Relaxed structures from a DFT study of an O vacancy in amorphous In-Ga-Zn oxide (In:Ga:Zn = 2:1:1)

They can include metastable forms and reference structures, such as a clean host or a free molecule. Learned potentials proposed many of the starting structures, and made any amorphous part.

A periodic cell (Ga18In36O98Zn18), relaxed in HSE06:
170
Lattice="13.0742 0 0 0 13.0742 0 0 0 13.0742" pbc="T T T"
Zn 1.517 5.043 0.043
O 8.461 6.063 0.149
Zn 12.913 10.466 0.07
O 0.936 3.105 0.155
In 3.365 9.357 0.181
Zn 7.673 4.367 0.53
O 9.35 9.907 0.494
O 3.013 0.453 0.553
In 6.167 1.825 0.57
O 0.174 6.47 0.627
O 11.04 1.834 0.696
O 8.17 2.42 0.703
O 5.819 7.41 0.726
Zn 2.74 2.483 0.802
Ga 10.659 8.702 0.769
O 2.954 7.474 0.936
Zn 1.705 12.187 0.996
O 12.824 12.357 0.978
In 4.413 5.949 1.28
O 2.869 4.522 1.36
O 12.228 9.362 1.536
O 6.872 11.026 1.516
In 12.597 2.92 1.725
O 6.107 4.482 1.686
O 10.21 12.522 1.681
Ga 11.829 6.262 1.816
O 11.308 4.543 1.857
Zn 8.511 6.887 1.942
Zn 1.381 7.411 1.983
In 5.888 9.142 1.957
O 4.078 10.199 1.956
Zn 8.773 11.134 1.956
In 9.372 1.329 2.094
O 10.406 7.395 2.055
O 5.467 1.304 2.373
In 3.697 0.315 2.782
O 2.447 2.001 2.774
O 7.527 8.317 2.838
O 2.225 11.971 2.869
In 11.899 12.485 2.891
O 1.569 8.846 3.242
O 12.662 1.371 3.28
O 8.448 5.382 3.286
O 12.892 6.765 3.306
O 8.119 0.273 3.397
O 0.685 3.903 3.368
In 2.838 4.019 3.383
Zn 10.099 4.385 3.37
Ga 6.246 4.724 3.494
O 4.351 5.431 3.502
Ga 3.211 9.621 3.496
O 9.978 2.507 3.637
In 12.6 9.02 3.629
O 4.585 8.412 3.787
O 9.197 10.575 3.76
O 12.902 11.158 4.058
In 6.507 1.26 4.215
Ga 8.074 9.248 4.301
Ga 1.148 1.985 4.382
Ga 13.051 5.243 4.458
O 6.426 3.281 4.642
O 4.702 0.159 4.691
Ga 1.547 11.785 4.653
O 6.474 6.017 4.846
O 11.303 4.886 4.898
Ga 8.279 6.194 4.954
O 10.853 12.776 4.986
In 11.211 1.761 5.085
O 2.97 10.596 5.071
In 8.77 12.127 5.083
O 1.782 0.433 5.233
O 2.722 2.932 5.19
In 4.663 6.931 5.167
O 8.876 7.878 5.232
O 6.912 10.222 5.411
O 1.419 5.641 5.533
O 11.707 9.118 5.479
Zn 5.604 11.796 5.627
O 12.986 2.574 5.742
O 7.173 0.137 5.963
Zn 3.567 1.224 5.98
In 11.745 11.15 6.125
O 8.449 5.008 6.343
Zn 2.732 4.399 6.443
O 0.725 11.216 6.509
In 6.327 4.024 6.636
O 4.408 5.339 6.58
O 9.643 10.77 6.634
In 10.409 4.476 6.714
Zn 1.37 7.176 6.686
O 10.143 2.32 6.789
In 10.102 8.575 6.794
In 2.283 9.531 6.781
O 5.007 8.015 7.018
O 5.016 2.31 7.078
O 10.418 6.517 7.443
In 6.407 9.486 7.359
O 5.301 11.272 7.424
Zn 6.525 1.005 7.617
In 0.203 2.833 7.776
O 3.188 0.356 7.888
O 8.236 8.274 7.984
O 7.635 2.669 8.092
O 2.15 3.581 8.135
In 1.352 12.425 8.071
O 11.764 4.188 8.207
Zn 8.456 6.226 8.199
O 0.449 6.447 8.182
Ga 9.289 1.813 8.34
O 6.64 5.33 8.301
O 0.104 0.946 8.379
In 4.944 6.458 8.414
O 11.496 8.707 8.426
O 2.758 10.681 8.443
Zn 9.429 11.561 8.423
O 11.348 11.845 8.515
Ga 11.812 6.884 8.598
Ga 4.261 12.03 8.734
O 8.501 0.147 8.752
In 3.804 2.221 8.873
O 5.509 0.415 9.279
O 3.143 6.223 9.308
In 1.393 5.138 9.474
O 6.543 9.77 9.456
O 10.546 2.099 9.727
O 9.008 5.076 9.718
Ga 8.185 8.97 9.743
In 7.26 3.866 9.838
In 11.966 10.168 9.812
O 0.535 11.628 9.829
In 11.905 0.276 9.863
O 5.061 3.559 9.881
O 9.508 10.24 9.929
Ga 11.405 3.999 10.046
O 0.183 3.57 10.172
O 11.681 6.091 10.28
In 7.185 0.211 10.486
O 5.327 7.261 10.463
O 2.721 1.764 10.636
In 2.02 10.367 10.552
O 3.742 11.752 10.555
O 0.384 8.946 10.71
Zn 5.184 9.287 10.701
O 7.784 2.111 11.017
Ga 3.402 6.85 11.034
O 8.278 7.65 10.978
O 3.256 8.72 11.193
Zn 0.963 2.258 11.393
O 1.563 6.056 11.404
In 9.759 6.122 11.47
O 12.764 0.846 11.611
Ga 4.873 4.027 11.625
O 7.636 11.614 11.601
In 3.812 0.408 11.719
O 10.556 4.074 11.702
In 12.909 7.247 11.692
O 10.152 0.117 11.811
O 6.661 4.636 11.809
O 11.633 10.885 11.782
In 9.678 2.212 11.911
In 9.595 11.095 11.892
In 6.691 6.791 12.023
O 4.07 5.551 12.205
O 5.796 0.114 12.448
O 10.986 7.649 12.364
O 5.282 9.985 12.515
O 4.505 2.611 12.726
O 1.775 10.642 12.793
Ga 6.339 11.419 12.901
Ga 11.66 0.224 12.955

A periodic cell (Ga18In36O98Zn18), relaxed in r2SCAN:
170
Lattice="13.0742 0 0 0 13.0742 0 0 0 13.0742" pbc="T T T"
Zn 1.49 5.04 0.037
Zn 12.956 10.401 0.033
O 0.929 3.107 0.133
In 3.364 9.378 0.137
O 8.461 6.072 0.194
In 6.285 1.857 0.368
O 3.031 0.516 0.466
Zn 7.669 4.396 0.601
O 9.307 9.875 0.568
O 11.064 1.755 0.723
Zn 2.758 2.524 0.743
O 0.141 6.432 0.661
O 5.769 7.455 0.716
O 8.253 2.49 0.762
O 2.907 7.478 0.872
Ga 10.647 8.701 0.854
Zn 1.687 12.289 0.868
O 12.848 12.343 1.014
O 2.86 4.53 1.335
In 4.388 5.98 1.293
O 6.852 11.05 1.535
O 12.216 9.414 1.579
In 12.588 2.86 1.713
O 6.088 4.574 1.713
O 10.231 12.438 1.698
O 11.273 4.498 1.888
Ga 11.821 6.213 1.887
O 4.07 10.184 1.928
Zn 8.543 6.859 1.971
Zn 1.356 7.404 1.952
In 5.896 9.141 1.987
Zn 8.741 11.145 2.028
In 9.412 1.269 2.109
O 5.646 1.334 2.239
O 10.434 7.389 2.152
In 3.855 0.38 2.588
O 2.477 1.979 2.741
O 2.345 12.074 2.68
O 7.579 8.302 2.793
In 11.927 12.379 2.917
O 1.559 8.881 3.144
O 12.66 1.29 3.322
O 0.663 3.833 3.342
O 8.42 5.382 3.339
O 8.167 0.182 3.43
In 2.815 3.985 3.371
Zn 10.033 4.321 3.383
O 12.918 6.732 3.365
Ga 6.218 4.761 3.529
O 4.29 5.426 3.54
Ga 3.247 9.497 3.462
O 9.938 2.447 3.697
O 4.672 8.366 3.712
In 12.615 9.001 3.678
O 9.255 10.539 3.805
O 0.035 11.157 4.125
In 6.576 1.281 4.169
Ga 8.066 9.239 4.261
Ga 1.148 1.927 4.388
Ga 1.781 11.834 4.379
Ga 13.018 5.139 4.471
O 4.716 0.21 4.589
O 6.412 3.292 4.651
O 11.257 4.846 4.871
O 6.415 6.047 4.899
Ga 8.229 6.221 5.001
O 3.092 10.643 4.963
In 11.211 1.663 5.112
O 10.879 12.639 5.08
O 2.727 2.857 5.19
In 4.518 6.924 5.19
O 6.764 10.225 5.195
In 8.776 12.057 5.175
O 1.761 0.339 5.279
O 8.795 7.918 5.318
O 11.656 9.308 5.517
Zn 5.602 11.813 5.484
O 1.321 5.39 5.63
O 12.986 2.526 5.74
Zn 3.604 1.194 5.95
O 2.75 7.938 5.934
O 7.127 0.116 5.973
In 12.203 11.259 6.212
Zn 2.81 4.323 6.447
O 8.432 5.008 6.372
In 6.325 4.054 6.666
In 10.405 4.465 6.707
O 4.441 5.329 6.666
Zn 1.439 6.954 6.745
O 10.154 2.293 6.812
In 10.097 8.652 6.841
In 3.576 9.617 6.793
O 8.928 10.604 6.874
O 5.003 2.303 7.071
O 5.233 8.192 7.083
In 6.838 9.63 7.277
O 5.124 11.119 7.27
O 10.467 6.542 7.391
Zn 6.526 1.025 7.607
O 3.12 0.317 7.819
In 0.202 2.846 7.776
In 1.218 12.313 7.783
O 7.627 2.676 8.113
O 8.319 8.177 8.108
O 2.157 3.595 8.152
O 11.787 4.245 8.196
Zn 8.52 6.192 8.241
O 0.501 6.598 8.296
O 2.686 10.641 8.34
O 0.159 0.952 8.384
Ga 9.285 1.812 8.357
O 6.685 5.352 8.373
In 5.017 6.542 8.43
O 11.511 8.747 8.457
Zn 9.307 11.546 8.534
Ga 11.805 6.913 8.601
O 11.184 11.888 8.583
Ga 4.196 12.053 8.673
O 8.435 0.18 8.779
In 3.763 2.215 8.841
O 5.488 0.352 9.215
O 3.169 6.26 9.288
O 6.642 9.881 9.409
In 1.411 5.14 9.499
O 9.118 4.985 9.712
O 0.486 11.603 9.701
In 11.931 0.296 9.837
O 10.508 2.138 9.758
Ga 8.209 8.955 9.821
O 5.065 3.536 9.863
In 7.275 3.852 9.873
In 11.872 10.224 9.881
Ga 11.329 4.026 10.031
O 9.562 10.197 10.059
O 0.144 3.592 10.175
O 11.659 6.126 10.29
O 5.345 7.36 10.448
In 7.155 0.182 10.501
In 1.967 10.397 10.511
O 3.723 11.726 10.485
O 2.682 1.788 10.609
Zn 5.21 9.382 10.616
Ga 3.404 6.902 11.017
O 8.271 7.6 11.012
O 0.251 9.083 10.971
O 3.228 8.769 11.118
O 7.66 2.096 11.176
Zn 0.917 2.264 11.379
O 1.566 6.088 11.417
In 9.761 6.113 11.526
In 3.805 0.412 11.632
O 12.732 0.841 11.622
Ga 4.866 4.059 11.592
O 7.605 11.552 11.594
In 12.876 7.238 11.731
O 10.588 4.09 11.765
O 6.673 4.649 11.823
O 10.008 0.156 11.893
O 11.637 11.148 11.891
In 9.672 2.238 11.986
In 6.653 6.804 12.048
In 9.562 11.113 12.003
O 4.112 5.61 12.175
O 5.773 0.086 12.387
O 10.957 7.672 12.424
O 5.269 9.998 12.452
O 4.522 2.639 12.693
O 1.8 10.71 12.738
Ga 11.628 0.084 12.92
Ga 6.322 11.405 12.908

A periodic cell (Ga18In36O98Zn18), relaxed in HSE06:
170
Lattice="13.0742 0 0 0 13.0742 0 0 0 13.0742" pbc="T T T"
Zn 1.493 5.052 0.033
In 3.377 9.38 0.12
Zn 12.933 10.446 0.073
O 0.933 3.116 0.15
O 8.458 6.056 0.188
In 6.259 1.816 0.4
O 3.031 0.512 0.464
O 9.355 9.91 0.543
Zn 7.642 4.387 0.6
O 0.146 6.459 0.647
O 11.066 1.793 0.737
O 8.222 2.459 0.746
O 5.766 7.454 0.696
Zn 2.764 2.535 0.752
Ga 10.656 8.698 0.821
O 2.925 7.492 0.865
Zn 1.703 12.266 0.864
O 12.843 12.351 1.013
In 4.386 5.985 1.284
O 2.847 4.564 1.358
O 6.864 11.03 1.511
O 12.22 9.391 1.578
In 12.595 2.884 1.729
O 6.087 4.607 1.739
O 10.232 12.476 1.745
O 11.305 4.52 1.9
Ga 11.83 6.236 1.871
Zn 1.357 7.433 1.919
O 4.076 10.148 1.919
Zn 8.545 6.851 1.978
In 5.899 9.129 1.975
Zn 8.76 11.128 2.014
In 9.402 1.294 2.118
O 10.432 7.394 2.112
O 5.639 1.31 2.264
In 3.84 0.399 2.612
O 2.494 2.001 2.735
O 2.37 12.068 2.672
O 7.581 8.319 2.786
In 11.933 12.424 2.925
O 1.557 8.874 3.15
O 12.679 1.306 3.312
O 0.661 3.834 3.358
In 2.795 3.998 3.377
Zn 10.068 4.343 3.401
O 8.458 5.397 3.356
O 12.9 6.745 3.364
O 8.176 0.248 3.469
Ga 3.253 9.476 3.456
Ga 6.168 4.76 3.554
O 4.275 5.415 3.56
O 9.996 2.461 3.676
O 4.668 8.344 3.705
In 12.62 9.005 3.665
O 9.194 10.561 3.818
O 0.035 11.171 4.093
In 6.559 1.284 4.193
Ga 8.036 9.24 4.276
Ga 1.146 1.927 4.396
Ga 1.79 11.824 4.364
Ga 13.019 5.161 4.463
O 4.719 0.207 4.603
O 6.403 3.293 4.67
O 11.281 4.834 4.905
O 6.413 6.054 4.891
Ga 8.225 6.218 5.005
O 3.08 10.621 4.952
In 11.203 1.676 5.126
O 10.887 12.656 5.084
O 1.774 0.334 5.242
O 2.719 2.855 5.184
In 4.518 6.927 5.197
O 6.724 10.178 5.228
In 8.789 12.081 5.176
O 8.793 7.918 5.313
O 11.655 9.325 5.49
Zn 5.615 11.806 5.503
O 1.336 5.399 5.604
O 12.986 2.478 5.762
O 7.126 0.103 5.976
Zn 3.589 1.187 5.957
O 2.765 7.94 5.95
In 12.232 11.261 6.172
Zn 2.805 4.315 6.448
O 8.432 5.021 6.386
In 6.312 4.047 6.68
In 10.403 4.476 6.723
O 4.437 5.331 6.659
Zn 1.433 6.953 6.726
O 10.136 2.307 6.81
In 10.091 8.655 6.822
In 3.572 9.621 6.79
O 8.93 10.611 6.861
O 4.993 2.305 7.091
O 5.217 8.19 7.109
In 6.824 9.616 7.292
O 5.105 11.111 7.281
O 10.47 6.543 7.39
Zn 6.528 1.027 7.614
O 3.099 0.318 7.828
In 0.201 2.826 7.782
In 1.195 12.306 7.814
O 7.626 2.678 8.118
O 8.316 8.178 8.1
O 2.144 3.589 8.154
O 11.781 4.206 8.203
Zn 8.496 6.191 8.233
O 0.486 6.576 8.27
O 2.672 10.637 8.325
O 0.17 0.955 8.432
Ga 9.286 1.817 8.365
O 6.652 5.337 8.365
In 5.002 6.536 8.428
O 11.494 8.753 8.426
Zn 9.316 11.547 8.525
Ga 11.801 6.928 8.598
O 11.183 11.901 8.64
Ga 4.171 12.051 8.669
O 8.435 0.185 8.777
In 3.758 2.213 8.852
O 5.483 0.332 9.21
O 3.168 6.247 9.291
O 6.646 9.864 9.411
In 1.404 5.151 9.485
O 9.062 5.016 9.73
O 0.497 11.59 9.708
O 10.518 2.127 9.76
Ga 8.215 8.947 9.815
In 11.939 0.288 9.871
O 5.069 3.505 9.889
In 7.261 3.855 9.872
In 11.886 10.212 9.857
Ga 11.364 4.017 10.043
O 9.549 10.194 10.049
O 0.164 3.608 10.19
O 11.651 6.12 10.276
In 7.143 0.196 10.483
O 5.344 7.33 10.454
In 1.957 10.362 10.498
O 3.683 11.727 10.473
O 2.717 1.794 10.632
Zn 5.217 9.347 10.614
O 0.283 9.007 10.825
Ga 3.401 6.888 11.018
O 8.269 7.612 11.027
O 7.69 2.093 11.136
O 3.238 8.756 11.116
Zn 0.939 2.274 11.386
O 1.556 6.086 11.403
In 9.751 6.107 11.517
In 3.787 0.377 11.637
O 12.771 0.836 11.633
Ga 4.866 4.048 11.608
O 7.644 11.619 11.612
O 10.569 4.079 11.741
In 12.876 7.24 11.703
O 6.662 4.649 11.824
O 11.651 11.056 11.848
O 10.08 0.16 11.906
In 9.661 2.231 11.96
In 6.664 6.793 12.045
In 9.596 11.127 11.969
O 4.086 5.588 12.177
O 5.758 0.086 12.377
O 10.966 7.651 12.407
O 5.266 10.022 12.429
O 4.538 2.661 12.745
O 1.782 10.674 12.737
Ga 6.34 11.405 12.891
Ga 11.657 0.168 12.954
